Relaxed structures from a DFT study of a vacancy of Ge next to a vacancy of Si in SiGe (F-43m); an ordered alloy

They can include metastable forms, forms that only their symmetry keeps from distorting, and reference structures, such as a clean host or a free molecule. Many lattices were held, and may come from another functional. Learned potentials proposed many of the starting structures, and made any amorphous part.

A supercell with the defect (107 Ge and 107 Si atoms, charge -2, net moment 2 μB), relaxed in HSE06:
214
Lattice="-0.0001 0 -16.6403 16.6402 0 0.0001 0 -16.6402 0" pbc="T T T"
Ge 16.63 -16.634 -16.634
Ge 8.333 -8.318 -16.638
Ge 5.559 -5.534 -16.627
Ge 11.084 -5.493 -16.629
Ge 2.774 -2.772 -16.637
Ge 8.409 -2.632 -16.458
Si 12.505 -15.583 -15.536
Si 7.039 -15.36 -15.251
Si 1.391 -15.255 -15.256
Si 9.747 -12.578 -15.298
Si 4.195 -12.505 -15.258
Si 15.244 -12.496 -15.259
Si 1.384 -9.709 -15.255
Si 6.962 -9.737 -15.263
Si 12.475 -9.717 -15.263
Si 4.172 -6.941 -15.252
Si 9.708 -6.911 -15.255
Si 15.226 -6.906 -15.251
Si 1.389 -4.167 -15.252
Si 6.95 -4.124 -15.253
Si 4.173 -1.393 -15.253
Si 12.418 -4.046 -15.249
Si 15.254 -1.402 -15.243
Ge 11.145 -14.077 -14.037
Ge 10.929 -2.641 -13.952
Ge 8.466 -0.257 -14.012
Ge 0 -13.871 -13.869
Ge 5.61 -13.919 -13.905
Ge 8.357 -11.155 -13.904
Ge 2.789 -11.105 -13.879
Ge 13.856 -11.114 -13.875
Ge 5.564 -8.343 -13.876
Ge 11.091 -8.318 -13.88
Ge 16.622 -8.315 -13.874
Ge 2.77 -5.564 -13.865
Ge 8.311 -5.534 -13.862
Ge 13.824 -5.489 -13.892
Ge 0.01 -2.78 -13.869
Ge 2.781 -0.005 -13.873
Ge 13.878 -0.009 -13.873
Ge 5.537 -2.79 -13.848
Si 9.705 -15.362 -12.585
Si 12.467 -12.589 -12.574
Si 4.189 -15.264 -12.5
Si 15.252 -15.26 -12.483
Si 1.394 -12.484 -12.488
Si 6.955 -12.511 -12.502
Si 4.168 -9.717 -12.486
Si 9.717 -9.737 -12.51
Si 15.238 -9.712 -12.487
Si 1.374 -6.94 -12.478
Si 6.939 -6.943 -12.486
Si 12.471 -6.91 -12.498
Si 4.147 -4.172 -12.471
Si 15.242 -4.153 -12.487
Si 9.706 -4.124 -12.501
Si 1.39 -1.39 -12.482
Si 6.959 -1.396 -12.509
Si 12.446 -1.4 -12.527
Ge 8.358 -13.92 -11.158
Ge 11.106 -11.15 -11.152
Ge 2.79 -13.877 -11.111
Ge 13.865 -13.875 -11.104
Ge 0.001 -11.092 -11.101
Ge 5.563 -11.112 -11.11
Ge 2.774 -8.326 -11.097
Ge 8.329 -8.342 -11.112
Ge 13.857 -8.305 -11.107
Ge 5.546 -5.559 -11.092
Ge 11.079 -5.532 -11.108
Ge 16.626 -5.542 -11.092
Ge 2.764 -2.778 -11.083
Ge 8.302 -2.787 -11.087
Ge 13.846 -2.764 -11.114
Ge -0.001 -0.005 -11.097
Ge 5.56 -0.018 -11.106
Ge 11.097 -0.009 -11.113
Si 1.395 -15.257 -9.717
Si 6.954 -15.265 -9.735
Si 12.474 -15.259 -9.717
Si 4.17 -12.488 -9.717
Si 9.711 -12.506 -9.742
Si 15.249 -12.477 -9.715
Si 1.385 -9.707 -9.708
Si 6.938 -9.717 -9.716
Si 12.473 -9.717 -9.739
Si 4.155 -6.937 -9.703
Si 9.705 -6.94 -9.721
Si 15.24 -6.925 -9.7
Si 1.368 -4.154 -9.694
Si 6.927 -4.17 -9.696
Si 12.473 -4.154 -9.715
Si 4.155 -1.39 -9.701
Si 9.706 -1.392 -9.719
Si 15.24 -1.386 -9.713
Ge 0.007 -13.866 -8.333
Ge 5.564 -13.876 -8.338
Ge 11.095 -13.867 -8.328
Ge 2.779 -11.096 -8.326
Ge 8.33 -11.106 -8.337
Ge 13.867 -11.077 -8.332
Ge 5.549 -8.326 -8.322
Ge 11.094 -8.314 -8.321
Ge 16.638 -8.311 -8.32
Ge 8.32 -5.562 -8.318
Ge 2.766 -5.542 -8.314
Ge 13.854 -5.531 -8.305
Ge 5.54 -2.777 -8.312
Ge 11.09 -2.77 -8.32
Ge 16.617 -2.765 -8.302
Ge 2.758 -0.004 -8.304
Ge 8.326 -0.004 -8.326
Ge 13.86 0.001 -8.321
Si 4.171 -15.257 -6.942
Si 9.709 -15.254 -6.936
Si 15.257 -15.249 -6.942
Si 1.39 -12.477 -6.937
Si 6.941 -12.485 -6.941
Si 12.479 -12.464 -6.949
Si 4.161 -9.707 -6.932
Si 9.708 -9.706 -6.934
Si 15.248 -9.689 -6.93
Si 1.377 -6.922 -6.924
Si 6.931 -6.939 -6.923
Si 12.465 -6.9 -6.902
Si 4.148 -4.154 -6.917
Si 9.706 -4.164 -6.933
Si 15.226 -4.137 -6.9
Si 1.351 -1.376 -6.897
Si 6.936 -1.389 -6.934
Si 12.469 -1.377 -6.925
Ge 2.787 -13.866 -5.555
Ge 13.88 -13.843 -5.576
Ge 0.004 -11.079 -5.551
Ge 8.324 -2.778 -5.552
Ge 11.088 -16.632 -5.534
Ge 16.588 -16.63 -5.492
Ge 8.32 -13.87 -5.546
Ge 5.555 -11.093 -5.547
Ge 11.094 -11.093 -5.543
Ge 2.773 -8.312 -5.545
Ge 8.327 -8.314 -5.529
Ge 13.86 -8.299 -5.532
Ge 5.545 -5.542 -5.535
Ge 11.093 -5.482 -5.481
Ge 16.625 -5.532 -5.532
Ge 2.758 -2.765 -5.525
Ge 13.833 -2.746 -5.497
Ge 5.55 -0.003 -5.545
Si 6.935 -15.258 -4.156
Si 1.4 -15.249 -4.163
Si 12.493 -15.208 -4.189
Si 4.169 -12.477 -4.155
Si 9.709 -12.489 -4.156
Si 15.262 -12.468 -4.168
Si 1.384 -9.689 -4.154
Si 12.477 -9.7 -4.152
Si 9.692 -1.39 -4.155
Si 6.94 -9.711 -4.145
Si 4.154 -6.926 -4.147
Si 9.704 -6.905 -4.132
Si 15.229 -6.895 -4.134
Si 6.939 -4.153 -4.149
Si 1.356 -4.139 -4.134
Si 4.168 -1.386 -4.146
Si 15.161 -1.347 -4.065
Si 12.424 -4.032 -4.033
Ge 8.327 -16.637 -2.774
Ge 5.556 -13.873 -2.771
Ge 11.08 -13.902 -2.776
Ge 0.033 -13.842 -2.79
Ge 2.787 -11.077 -2.773
Ge 8.326 -11.114 -2.762
Ge 13.863 -11.099 -2.771
Ge 5.56 -8.307 -2.763
Ge 11.093 -8.308 -2.76
Ge 16.626 -8.3 -2.766
Ge 2.759 -5.533 -2.761
Ge 5.569 -2.763 -2.75
Ge 2.777 0.001 -2.766
Ge 13.754 -16.551 -2.659
Ge 8.343 -5.49 -2.73
Ge 13.839 -5.487 -2.742
Ge 16.594 -2.75 -2.74
Ge 11.092 -2.533 -2.566
Si 9.984 -15.564 -1.399
Si 4.174 -15.261 -1.379
Si 15.29 -15.211 -1.404
Si 7.02 -12.582 -1.373
Si 1.405 -12.464 -1.385
Si 12.487 -12.516 -1.4
Si 4.191 -9.716 -1.379
Si 9.715 -9.717 -1.382
Si 15.245 -9.701 -1.384
Si 1.358 -6.905 -1.372
Si 6.95 -6.912 -1.377
Si 12.463 -6.902 -1.369
Si 4.168 -4.155 -1.381
Si 1.381 -1.379 -1.376
Si 9.691 -4.048 -1.311
Si 15.142 -4.043 -1.332
Si 6.986 -1.402 -1.349
Si 12.102 -0.697 -0.997
Ge 8.478 -14.068 -0.055
Ge 2.784 -13.868 -0.001
Ge 13.867 -13.909 0.001
Ge 5.601 -11.146 -0.012
Ge 11.104 -11.124 -0.011
Ge 16.633 -11.098 -0.001
Ge 2.773 -8.318 0
Ge 13.854 -8.308 0
Ge 16.583 -5.49 0.001
Ge 13.676 -2.541 -0.018
Ge 5.57 -0.011 -0.002

A supercell with the defect (107 Ge and 107 Si atoms, charge -2), relaxed in HSE06:
214
Lattice="-0.0001 0 -16.6403 16.6402 0 0.0001 0 -16.6402 0" pbc="T T T"
Ge 16.63 -16.632 -16.635
Ge 13.865 -13.907 -16.632
Ge 8.333 -8.317 -16.637
Ge 13.851 -8.305 -16.638
Ge 5.554 -5.539 -16.63
Ge 11.082 -5.489 -16.625
Ge 16.582 -5.49 -16.637
Ge 2.772 -2.77 -16.637
Ge 5.568 -0.003 -16.635
Ge 8.379 -2.673 -16.51
Si 12.485 -15.558 -15.518
Si 1.39 -15.254 -15.255
Si 9.749 -12.58 -15.295
Si 4.197 -12.507 -15.257
Si 15.245 -12.492 -15.257
Si 1.383 -9.709 -15.253
Si 6.964 -9.737 -15.261
Si 12.474 -9.716 -15.261
Si 9.706 -6.908 -15.253
Si 15.224 -6.904 -15.25
Si 1.389 -4.167 -15.251
Si 4.172 -1.394 -15.253
Si 7.051 -15.373 -15.235
Si 4.171 -6.946 -15.25
Si 6.941 -4.128 -15.25
Si 12.415 -4.044 -15.243
Si 15.251 -1.393 -15.24
Ge 8.522 -0.298 -14.056
Ge 11.141 -14.069 -14.015
Ge 0 -13.869 -13.868
Ge 5.617 -13.926 -13.912
Ge 8.36 -11.157 -13.904
Ge 2.791 -11.105 -13.879
Ge 13.855 -11.115 -13.873
Ge 5.566 -8.343 -13.874
Ge 11.091 -8.316 -13.879
Ge 16.62 -8.315 -13.872
Ge 2.773 -5.564 -13.865
Ge 8.314 -5.529 -13.861
Ge 13.827 -5.486 -13.887
Ge 0.01 -2.778 -13.87
Ge 10.934 -2.641 -13.945
Ge 2.782 -0.003 -13.872
Ge 13.872 0.001 -13.872
Ge 5.543 -2.779 -13.844
Si 9.69 -15.367 -12.59
Si 12.466 -12.584 -12.566
Si 4.195 -15.266 -12.5
Si 15.253 -15.257 -12.48
Si 1.397 -12.484 -12.487
Si 6.958 -12.516 -12.504
Si 4.172 -9.719 -12.484
Si 9.717 -9.737 -12.509
Si 15.238 -9.712 -12.485
Si 1.376 -6.941 -12.477
Si 6.94 -6.94 -12.487
Si 12.47 -6.908 -12.498
Si 4.151 -4.17 -12.473
Si 15.246 -4.151 -12.484
Si 9.703 -4.118 -12.495
Si 1.392 -1.389 -12.483
Si 6.98 -1.377 -12.523
Si 12.447 -1.388 -12.518
Ge 8.366 -13.92 -11.16
Ge 2.795 -13.878 -11.113
Ge 13.865 -13.874 -11.101
Ge 0.002 -11.093 -11.101
Ge 5.568 -11.115 -11.112
Ge 11.107 -11.147 -11.148
Ge 2.776 -8.328 -11.096
Ge 8.329 -8.342 -11.114
Ge 13.857 -8.304 -11.106
Ge 5.547 -5.557 -11.092
Ge 11.08 -5.531 -11.104
Ge 16.63 -5.544 -11.09
Ge 2.767 -2.778 -11.084
Ge 8.296 -2.781 -11.087
Ge 13.849 -2.766 -11.108
Ge 0.002 -0.004 -11.098
Ge 5.567 -0.025 -11.112
Ge 11.09 0 -11.11
Si 1.399 -15.257 -9.718
Si 6.956 -15.264 -9.741
Si 12.474 -15.256 -9.713
Si 4.171 -12.487 -9.719
Si 9.712 -12.505 -9.742
Si 15.25 -12.476 -9.714
Si 1.386 -9.707 -9.707
Si 6.94 -9.718 -9.718
Si 12.473 -9.715 -9.738
Si 4.157 -6.937 -9.704
Si 9.704 -6.941 -9.72
Si 15.241 -6.924 -9.698
Si 1.371 -4.153 -9.693
Si 6.928 -4.171 -9.694
Si 12.474 -4.156 -9.709
Si 4.159 -1.389 -9.704
Si 9.706 -1.393 -9.718
Si 15.243 -1.381 -9.709
Ge 13.859 -16.637 -8.318
Ge 0.009 -13.866 -8.333
Ge 5.567 -13.877 -8.344
Ge 11.094 -13.864 -8.325
Ge 2.78 -11.097 -8.326
Ge 8.332 -11.105 -8.338
Ge 13.867 -11.075 -8.332
Ge 5.55 -8.328 -8.323
Ge 11.094 -8.316 -8.32
Ge 16.638 -8.312 -8.319
Ge 8.32 -5.564 -8.316
Ge 2.767 -5.544 -8.315
Ge 13.855 -5.534 -8.301
Ge 5.54 -2.777 -8.312
Ge 11.089 -2.77 -8.318
Ge 16.618 -2.767 -8.3
Ge 2.762 -0.006 -8.307
Ge 8.326 -0.002 -8.328
Si 4.172 -15.254 -6.946
Si 9.708 -15.253 -6.936
Si 15.258 -15.247 -6.941
Si 1.39 -12.477 -6.937
Si 6.94 -12.484 -6.945
Si 12.479 -12.461 -6.947
Si 4.161 -9.708 -6.932
Si 9.707 -9.707 -6.933
Si 15.247 -9.688 -6.929
Si 1.376 -6.922 -6.923
Si 6.931 -6.942 -6.922
Si 12.464 -6.905 -6.901
Si 4.147 -4.154 -6.918
Si 9.706 -4.166 -6.933
Si 15.224 -4.137 -6.897
Si 1.352 -1.373 -6.9
Si 6.936 -1.387 -6.937
Si 12.469 -1.378 -6.924
Ge 2.787 -13.866 -5.555
Ge 13.88 -13.842 -5.575
Ge 8.324 -2.777 -5.554
Ge 11.088 -16.632 -5.535
Ge 16.59 -16.63 -5.494
Ge 8.321 -13.868 -5.547
Ge 0.003 -11.08 -5.55
Ge 5.556 -11.093 -5.548
Ge 11.094 -11.091 -5.539
Ge 2.772 -8.313 -5.545
Ge 8.327 -8.316 -5.528
Ge 13.859 -8.299 -5.53
Ge 5.544 -5.545 -5.537
Ge 11.093 -5.487 -5.485
Ge 16.623 -5.533 -5.53
Ge 2.753 -2.768 -5.526
Ge 13.833 -2.746 -5.495
Ge 5.549 -0.002 -5.549
Si 6.933 -15.255 -4.159
Si 1.397 -15.247 -4.163
Si 12.495 -15.211 -4.188
Si 4.167 -12.476 -4.157
Si 9.71 -12.49 -4.153
Si 15.26 -12.466 -4.166
Si 1.381 -9.688 -4.153
Si 6.939 -4.153 -4.153
Si 4.161 -1.382 -4.152
Si 9.696 -1.393 -4.155
Si 6.941 -9.713 -4.144
Si 12.476 -9.697 -4.148
Si 4.152 -6.926 -4.148
Si 9.706 -6.908 -4.135
Si 15.225 -6.895 -4.132
Si 1.352 -4.139 -4.132
Si 15.162 -1.344 -4.067
Si 12.424 -4.04 -4.041
Ge 2.774 -16.638 -2.766
Ge 8.327 -16.637 -2.781
Ge 5.554 -13.872 -2.77
Ge 11.083 -13.906 -2.772
Ge 0.029 -13.841 -2.788
Ge 2.785 -11.076 -2.773
Ge 8.326 -11.115 -2.758
Ge 13.862 -11.098 -2.768
Ge 5.56 -8.307 -2.765
Ge 11.093 -8.304 -2.757
Ge 16.622 -8.301 -2.765
Ge 2.756 -5.535 -2.761
Ge 5.559 -2.769 -2.759
Ge 13.754 -16.559 -2.659
Ge 8.341 -5.494 -2.739
Ge 13.835 -5.486 -2.74
Ge 16.59 -2.749 -2.74
Ge 11.103 -2.545 -2.579
Si 9.969 -15.556 -1.388
Si 4.169 -15.258 -1.378
Si 15.284 -15.211 -1.402
Si 7.017 -12.582 -1.369
Si 1.402 -12.462 -1.385
Si 12.489 -12.516 -1.396
Si 4.191 -9.715 -1.379
Si 9.716 -9.716 -1.379
Si 15.241 -9.7 -1.381
Si 1.356 -6.907 -1.371
Si 6.951 -6.912 -1.377
Si 12.46 -6.897 -1.365
Si 4.163 -4.157 -1.38
Si 1.379 -1.379 -1.377
Si 6.968 -1.388 -1.363
Si 9.7 -4.056 -1.331
Si 15.139 -4.044 -1.328
Si 12.111 -0.742 -1.006
Ge 8.468 -14.068 -0.048
Ge 2.78 -13.865 0
Ge 5.6 -11.145 -0.011
Ge 11.104 -11.126 -0.009
Ge 16.632 -11.095 0
Ge 2.771 -8.32 0
Ge 13.68 -2.549 -0.008
